Relaxed structures: amorphous C75Si19N6 at 2.153 g/cm³

A learned potential made each cell by melting and quenching, and DFT then relaxed it at 0 K.

A cell of the glass, at a fixed density (75 C, 6 N and 19 Si atoms), relaxed in r2SCAN+rVV10:
100
Lattice="10.5408 0 0 0 10.5408 0 0 0 10.5408" pbc="T T T"
C 4.097 4.701 0.116
C 3.753 1.641 0.315
C 7.702 0.729 0.416
C 5.181 1.645 0.362
C 5.487 5.012 0.425
N 1.317 4.613 0.747
C 8.544 10.182 0.657
C 8.867 7.46 1.127
C 7.978 6.282 1.157
Si 0.438 6.07 1.345
C 1.826 7.297 1.347
Si 2.852 4.11 1.418
C 5.901 1.841 1.523
C 3.031 2.127 1.516
C 7.228 1.387 1.578
C 5.715 5.487 1.735
C 2.996 7.135 1.711
Si 1.017 1.962 1.977
C 8.797 9.759 2
C 6.979 5.968 2.164
C 8.839 8.377 2.239
Si 4.008 5.839 2.489
C 3.862 2.35 2.72
C 5.263 2.274 2.706
C 7.87 1.297 2.841
C 8.688 0.149 3.104
Si 0.338 5.743 3.666
C 7.148 6.04 3.653
C 8.721 8.04 3.671
C 6.088 2.654 3.793
C 7.43 2.213 3.859
Si 1.478 3.647 3.893
C 3.178 2.539 3.989
Si 1.638 1.295 4.212
N 4.066 6.04 4.184
C 7.786 7.261 4.294
Si 8.752 5.139 4.394
C 9.677 8.882 4.428
C 9.2 10.288 4.384
C 1.062 7.136 4.596
Si 5.613 5.373 4.704
C 0.429 8.43 4.751
C 5.428 3.362 4.952
C 3.271 8.853 5.033
C 3.975 2.9 5.125
Si 2.878 7.047 5.061
Si 1.708 9.724 5.134
Si 8.533 3.037 5.24
C 4.435 9.494 5.207
C 5.418 10.213 5.47
C 1.087 2.672 5.554
Si 8.155 0.484 5.73
C 6.374 0.49 5.923
N 8.894 5.703 6.096
N 5.997 6.243 6.13
Si 7.634 6.863 6.133
C 10.255 2.894 6.174
Si 6.06 2.27 6.386
C 3.49 2.56 6.414
C 2.106 2.316 6.608
N 3.053 6.495 6.72
C 7.677 2.833 7.032
C 9.918 1.82 7.146
Si 10.084 4.807 7.062
Si 4.707 6.255 7.285
C 8.503 1.56 7.408
C 4.591 2.428 7.447
C 0.31 0.933 7.624
N 7.621 7.841 7.578
C 1.666 1.414 7.651
Si 1.602 6.227 7.702
C 6.53 7.913 8.11
C 7.715 3.874 8.155
Si 4.837 4.162 8.188
C 10.43 10.254 8.285
C 8.961 4.453 8.545
C 5.274 7.667 8.474
C 0.918 9.288 8.527
C 8.202 0.724 8.628
C 0.717 7.806 8.64
C 2.376 0.829 8.719
C 4.662 1.652 8.705
C 6.556 4.201 8.882
C 4.285 8.506 8.938
C 2.152 9.932 8.853
C 9.149 10.227 8.906
C 2.165 5.08 9.058
C 3.268 9.149 9.152
C 3.535 4.675 9.387
C 3.469 1.438 9.462
C 10.326 7.311 9.543
C 7.175 1.021 9.625
C 5.807 1.487 9.611
C 9.058 5.221 9.709
C 1.162 5.081 9.999
C 10.385 5.888 10.029
C 6.648 4.912 10.1
C 9.033 9.404 10.124
C 9.402 8.067 10.381
C 7.902 5.464 10.514

A cell of the glass, at a fixed density (75 C, 6 N and 19 Si atoms), relaxed in r2SCAN+rVV10:
100
Lattice="10.5408 0 0 0 10.5408 0 0 0 10.5408" pbc="T T T"
C 7.672 7.545 0.037
C 7.369 5.155 0.412
C 8.448 9.787 0.433
N 3.543 0.381 0.467
C 6.869 6.49 0.492
C 7.422 8.882 0.592
Si 1.916 0.798 0.772
C 6.277 1.045 0.846
Si 8.182 1.012 0.847
Si 5.645 2.868 1.08
Si 10.394 2.754 1.434
C 6.829 4.222 1.413
C 5.79 6.731 1.353
C 0.915 7.947 1.355
C 6.247 9.148 1.392
C 0.781 6.602 1.724
C 5.865 10.458 1.753
C 5.533 8.003 1.856
C 0.824 5.397 2.011
C 0.526 9.023 2.197
C 0.995 10.4 2.157
Si 2.345 2.869 2.255
C 8.888 2.04 2.356
C 0.823 4.059 2.501
Si 5.212 5.364 2.468
C 4.108 3.597 2.555
Si 7.858 3.564 2.779
C 5.094 0.084 2.968
C 5.025 2.685 3.139
C 4.787 8.089 3.086
Si 9.526 8.673 3.374
Si 1.486 1.039 3.536
C 4.678 1.283 3.536
C 4.464 6.804 3.555
C 6.284 3.33 3.833
C 4.791 9.369 3.751
N 8.859 4.575 3.907
N 8.212 7.511 4.039
C 8.8 10.081 4.134
Si 9.047 1.338 4.19
C 5.99 4.845 4.17
Si 0.058 4.007 4.346
Si 7.764 5.816 4.459
C 0.237 1.965 4.755
C 4.15 6.324 4.822
Si 7.488 9.059 4.768
Si 3.444 0.765 4.881
C 6.487 2.662 5.121
C 4.732 4.994 5.057
C 4.318 9.575 5.084
C 7.673 1.979 5.42
C 0.828 4.867 5.722
C 4.318 3.854 5.782
C 3.578 7.203 5.822
C 5.394 2.854 6.012
C 0.923 1.646 6.087
C 2.501 1.934 6.108
C 4.197 8.554 6.077
C 7.582 6.434 6.336
C 2.98 3.494 6.363
C 1.397 5.864 6.687
C 2.525 6.867 6.66
C 7.81 1.645 6.785
C 1.73 4.313 6.751
N 7.304 7.321 7.06
C 0.353 1.121 7.246
Si 7.133 9.203 7.24
C 5.455 2.21 7.265
C 3.001 2.383 7.459
C 4.395 8.925 7.463
C 6.737 1.771 7.684
Si 9.123 0.853 7.794
C 2.414 7.605 7.844
C 0.633 6.29 7.947
C 1.144 3.686 7.977
N 8.604 9.712 8.007
C 4.296 2.23 8.077
C 5.478 9.655 8.052
C 1.816 2.554 8.335
C 3.386 8.501 8.342
C 1.094 1.279 8.54
C 10.468 4.126 8.571
C 10.182 5.494 8.568
C 1.316 7.265 8.646
C 7.033 1.467 9.082
C 4.393 2.785 9.321
C 5.226 10.332 9.312
C 8.439 1.724 9.548
C 9.14 5.999 9.46
Si 9.348 9.139 9.498
C 1.033 0.474 9.636
C 3.178 9.003 9.618
N 0.442 9.703 9.587
C 8.825 7.342 9.769
C 6.156 0.743 9.89
Si 9.381 3.341 9.851
C 3.954 10.116 10.034
C 8.461 4.929 10.136
Si 1.478 8.397 10.13
C 4.562 3.462 10.348

A cell of the glass, at a fixed density (75 C, 6 N and 19 Si atoms), relaxed in r2SCAN+rVV10:
100
Lattice="10.5408 0 0 0 10.5408 0 0 0 10.5408" pbc="T T T"
C 1.192 7.841 0.064
C 10.157 1.551 0.22
Si 10.112 3.383 0.199
C 0.628 9.17 0.176
C 5.727 2.523 0.269
C 2.542 5.773 0.292
C 6.803 1.584 0.47
C 2.252 3.06 0.501
C 2.305 7.142 0.62
C 0.824 1.003 0.687
Si 6.874 8.214 0.716
Si 8.021 4.754 0.846
C 8.034 6.733 0.81
C 3.528 3.578 0.862
C 3.612 5.01 0.945
C 1.201 10.184 0.887
C 1.962 1.773 0.991
C 4.604 2.562 1.103
C 6.674 0.422 1.265
C 3.315 7.757 1.356
C 7.598 9.786 1.384
C 2.507 10.156 1.513
C 2.956 0.932 1.585
C 4.326 1.253 1.637
C 5.308 0.181 1.691
C 4.533 7.122 1.664
C 9.023 7.093 1.724
C 3.434 9.129 1.667
C 4.607 5.695 1.772
C 9.844 4.164 1.868
N 5.505 8.138 1.898
C 4.808 9.389 1.885
C 8.651 9.602 2.279
C 9.375 8.345 2.36
Si 9.834 5.762 2.749
C 5.368 4.99 2.812
Si 7.104 4.446 2.93
C 10.481 8.279 3.236
C 9.01 0.015 3.324
C 7.807 2.732 3.407
Si 9.679 2.911 3.393
C 0.55 6.946 3.521
C 10.351 0.138 3.825
C 0.513 9.427 3.85
C 7.196 1.652 4.011
C 8.33 5.508 3.997
C 7.882 0.424 4.197
C 0.306 1.493 4.235
C 1.673 6.92 4.331
Si 4.885 4.82 4.492
Si 1.852 8.716 4.789
C 1.443 1.82 5.005
Si 2.667 5.538 5.087
C 8.387 6.551 5.082
Si 9.35 4.384 5.232
N 4.48 0.613 5.34
Si 5.84 1.725 5.278
N 5.526 3.44 5.393
C 7.589 10.261 5.446
C 7.472 7.606 5.457
C 6.144 7.234 5.739
Si 2.752 0.796 5.826
N 5.687 5.837 5.896
C 9.412 6.148 5.939
Si 1.924 3.476 5.955
C 5.022 8.004 6.049
C 7.963 8.944 5.98
N 2.676 9.576 5.953
Si 4.441 9.66 6.328
C 7.047 0.668 6.399
C 9.049 3.403 6.744
Si 4.079 6.555 6.696
Si 5.859 4.324 6.91
C 9.764 6.57 7.232
C 3.34 2.97 7.272
C 8.59 8.964 7.269
Si 0.119 3.855 7.358
C 3.226 1.542 7.498
C 7.482 0.651 7.713
C 9.405 7.854 7.8
C 4.438 3.628 7.868
Si 7.837 3.527 8.041
C 0.05 5.596 7.977
C 8.432 10.156 8.111
C 4.591 10.127 8.173
C 4.143 0.942 8.389
C 7.145 1.811 8.583
Si 5.305 2.348 8.982
C 10.105 8.128 8.979
C 5.346 9.39 9.039
C 0.715 5.947 9.146
C 9.19 10.328 9.324
C 0.505 7.244 9.567
C 10.111 9.322 9.704
N 5.99 8.685 9.762
C 8.381 3.533 9.926
C 7.881 1.912 9.96
C 1.588 5.135 9.986
C 9.102 1.025 10.053
C 1.316 3.793 10.234
